Relaxed surfaces of Zr2Sc4Se3B3Si3 (P-62m)

Miller indices refer to the conventional cell with roughly a = 6.1 Å, c = 7.3 Å. A slab's termination, or an adsorbate's site, needn't be the most stable one. Unless it was free, the lattice is the bulk crystal's, which may come from another functional.

A (0001) slab (12 B, 16 Sc, 12 Se, 12 Si and 8 Zr atoms), relaxed in r2SCAN with the first 18 atoms held:
60
Lattice="6.1317 0 0 0 10.6204 0 0 0 29.5114" pbc="T T F"
Zr 0 0 12.861
Sc 3.066 1.77 12.933
Sc 0 3.54 12.933
Zr 3.066 5.31 12.861
Sc 0 7.08 12.933
Sc 3.066 8.85 12.933
Se 2.038 0 14.756
Se 5.113 1.765 14.756
Se 2.047 3.545 14.756
Se 5.104 5.31 14.756
Se 2.047 7.075 14.756
Se 5.113 8.856 14.756
Zr 0 0 16.65
Sc 3.066 1.77 16.578
Sc 0 3.54 16.578
Zr 3.066 5.31 16.65
Sc 0 7.08 16.578
Sc 3.066 8.85 16.578
Se 1.887 0.315 7.54
Se 5.034 4.972 7.547
Se 2.061 7.096 7.557
Sc 0.052 6.924 9.246
Sc 2.934 8.88 9.267
Sc 3.045 1.74 9.378
Sc 6.105 3.583 9.396
Zr 3.107 5.384 9.375
Zr 0.114 0.041 9.457
B 5.123 8.871 11.022
B 5.132 1.75 11.063
Si 4.107 3.512 11.141
B 2.069 3.573 11.05
Si 0.991 5.317 11.147
Si 4.112 7.124 11.099
Si 1.029 8.794 11.128
Si 4.044 10.607 11.107
B 2.005 -0.001 11.165
Si 1.051 1.821 11.172
B 5.089 5.311 11.158
B 2.06 7.059 11.156
Si 4.108 7.11 18.344
B 5.111 8.871 18.346
Si 4.028 0.016 18.375
B 5.122 1.736 18.363
Si 1.049 1.798 18.416
Si 4.126 3.499 18.362
B 2.065 3.567 18.356
Si 0.975 5.302 18.371
B 2.056 7.062 18.449
Si 1.04 8.825 18.403
B 2.008 0 18.505
B 5.09 5.307 18.45
Zr 3.018 5.252 20.043
Sc 6.085 7.125 20.131
Sc 3.17 8.816 20.136
Zr 5.997 10.605 20.147
Sc 0.03 3.458 20.236
Sc 3.106 1.913 20.255
Se 5.101 1.712 21.957
Se 1.999 3.934 21.987
Se 5.068 8.636 21.957

A (0001) slab (6 B, 8 Sc, 6 Se, 6 Si and 4 Zr atoms), relaxed in r2SCAN with the first 15 atoms held:
30
Lattice="6.1317 0 0 -3.0659 5.3102 0 0 0 27.6891" pbc="T T F"
B 2.011 0 11.128
Si 4.04 0 11.128
B -1.006 1.742 11.128
Si 1.046 1.811 11.128
Si -2.02 3.499 11.128
B 2.06 3.569 11.128
Zr 0 0 12.861
Sc 3.066 1.77 12.933
Sc 0 3.54 12.933
Se 2.038 0 14.756
Se -1.019 1.765 14.756
Se 2.047 3.545 14.756
Zr 0 0 16.65
Sc 3.066 1.77 16.578
Sc 0 3.54 16.578
Se 2.015 0 7.555
Se -1.007 1.745 7.555
Se 2.059 3.565 7.555
Sc 3.066 1.77 9.111
Sc 0 3.54 9.111
Zr 0 0 9.247
B 2.007 0 18.425
Si 4.042 0 18.372
B -1.003 1.738 18.425
Si 1.045 1.81 18.372
Si -2.021 3.5 18.372
B 2.062 3.572 18.425
Zr 0 0 20.031
Sc 3.066 1.77 20.15
Sc 0 3.54 20.15

A (10-10) slab (6 B, 8 Sc, 6 Se, 6 Si and 4 Zr atoms), relaxed in r2SCAN:
30
Lattice="6.1317 0 0 0 7.2557 0 0 0 23.9331" pbc="T T F"
Se 1.997 0 7.297
Si 4.068 3.628 7.349
Sc 0.145 1.942 7.607
Sc 0.145 5.314 7.607
B 2.04 3.628 7.748
Se 5.106 0 9.155
Zr 3.025 1.898 9.251
B 5.042 3.628 9.253
Zr 3.025 5.357 9.251
Si 0.976 3.628 9.413
Se 2.04 0 11.055
Sc 6.114 1.8 11.09
B 2.057 3.628 11.115
Si 4.094 3.628 11.079
Sc 6.114 5.456 11.09
Sc 3.049 1.8 12.843
B 5.123 3.628 12.818
Sc 3.049 5.456 12.843
Se 5.106 0 12.878
Si 1.028 3.628 12.854
Si 4.042 3.628 14.52
Zr 6.091 1.898 14.683
B 1.976 3.628 14.68
Zr 6.091 5.357 14.683
Se 2.04 0 14.778
B 5.106 3.628 16.185
Sc 3.21 1.942 16.326
Sc 3.21 5.314 16.326
Se 5.063 0 16.636
Si 1.002 3.628 16.584

A (11-22) slab (15 B, 20 Sc, 15 Se, 15 Si and 10 Zr atoms), relaxed in r2SCAN with the first 15 atoms held:
75
Lattice="9.4996 0 0 0 10.6204 0 0 0 25.1962" pbc="T T F"
Si 5.705 0 12.183
Si 5.659 3.499 12.238
Si 5.659 7.122 12.238
Sc 7.713 1.77 12.605
Sc 2.976 3.54 12.615
Zr 7.658 5.31 12.558
Sc 2.976 7.08 12.615
Sc 7.713 8.85 12.605
Zr 3.031 0 12.662
Se 0.269 0 12.996
B 5.004 1.742 13.013
Se 0.263 3.545 13.003
B 5.036 5.31 12.975
Se 0.263 7.075 13.003
B 5.004 8.879 13.013
Si 0.165 0 7.376
Si 0.175 3.529 7.459
Si 0.175 7.091 7.459
Se 4.313 0 8.011
Sc 2.155 1.77 8.006
Zr 2.1 5.31 8.031
Sc 2.155 8.85 8.006
Zr 7.058 0 8.125
Se 4.3 3.559 8.062
Sc 7.005 3.553 8.084
Se 4.3 7.061 8.062
Sc 7.005 7.068 8.084
B 8.955 5.31 8.233
B 8.956 1.754 8.291
B 8.956 8.867 8.291
Si 7.703 1.806 9.935
Si 7.746 5.31 9.9
Si 7.703 8.814 9.935
Zr 0.164 0 10.216
Sc 5.003 1.761 10.17
Zr 5.047 5.31 10.242
Sc 5.003 8.86 10.17
Sc 0.219 3.538 10.273
Sc 0.219 7.082 10.273
B 7.021 0 10.636
Se 2.285 1.766 10.626
Se 2.276 5.31 10.642
Se 2.285 8.854 10.626
B 6.983 3.564 10.652
B 6.983 7.056 10.652
Si 3.724 5.31 14.534
Si 3.672 1.801 14.592
Si 3.672 8.82 14.592
Zr 5.657 0 14.944
Sc 1.032 1.759 14.954
Sc 5.707 3.547 15.022
Zr 1.095 5.31 14.991
Sc 5.707 7.074 15.022
Sc 1.032 8.862 14.954
B 3.015 0 15.331
Se 7.779 1.769 15.311
Se 7.779 8.851 15.311
B 2.983 3.561 15.372
Se 7.807 5.31 15.353
B 2.983 7.06 15.372
Si 1.731 3.503 17.126
Si 1.731 7.118 17.126
Si 1.821 0 17.193
Zr 8.651 0 17.23
Sc 3.888 1.764 17.239
Zr 3.764 5.31 17.159
Sc 3.888 8.856 17.239
Sc 8.554 3.512 17.264
Sc 8.554 7.108 17.264
B 0.886 5.31 17.434
B 0.788 1.736 17.456
B 0.788 8.884 17.456
Se 5.85 0 17.766
Se 5.774 3.559 17.806
Se 5.774 7.062 17.806

A (10-11) slab (9 B, 12 Sc, 9 Se, 9 Si and 6 Zr atoms), relaxed in r2SCAN with the first 18 atoms held:
45
Lattice="6.1317 0 0 3.0659 8.9913 0 0 0 27.5269" pbc="T T F"
B 5.126 7.754 11.4
Si 7.178 7.713 11.457
Sc 6.132 5.235 11.785
Se 5.104 2.719 12.137
Sc 6.132 0.203 12.49
Si 4.112 6.716 12.818
B 8.192 6.675 12.874
Zr 3.066 4.247 13.256
Se 2.047 1.677 13.561
Sc 6.132 8.149 13.918
B 5.077 5.646 14.28
Si 7.106 5.646 14.28
Sc 6.132 3.144 14.642
Se 5.113 0.625 14.998
Zr 3.066 7.045 15.304
B 2.06 4.618 15.685
Si 4.112 4.577 15.742
Sc 3.066 2.099 16.07
Se 2.066 6.008 7.622
Sc 3.052 8.44 7.694
Si 4.033 0.911 8.386
Sc 2.989 3.371 8.364
B 1.994 0.897 8.618
Zr 6.171 7.418 9.015
Se 5.136 4.796 9.106
Sc 6.085 2.248 9.659
Si 4.048 8.814 10.025
B 8.127 8.84 9.986
Sc 3.097 6.31 10.272
Se 2.029 3.77 10.708
Zr 3.075 1.185 11.009
Se 5.136 8.568 16.498
Sc 6.151 6.052 16.861
B 5.104 3.485 17.15
Si 7.181 3.564 17.092
Zr 6.114 1.148 17.489
Se 8.206 7.474 17.889
Sc 3.145 5.057 18.171
B 1.924 2.503 18.607
Si 3.977 2.498 18.664
Sc 6.186 8.946 19.058
Zr 6.092 3.793 19.44
Se 5.168 6.313 19.525
B 5.224 1.492 19.73
Si 1.02 1.319 20.108
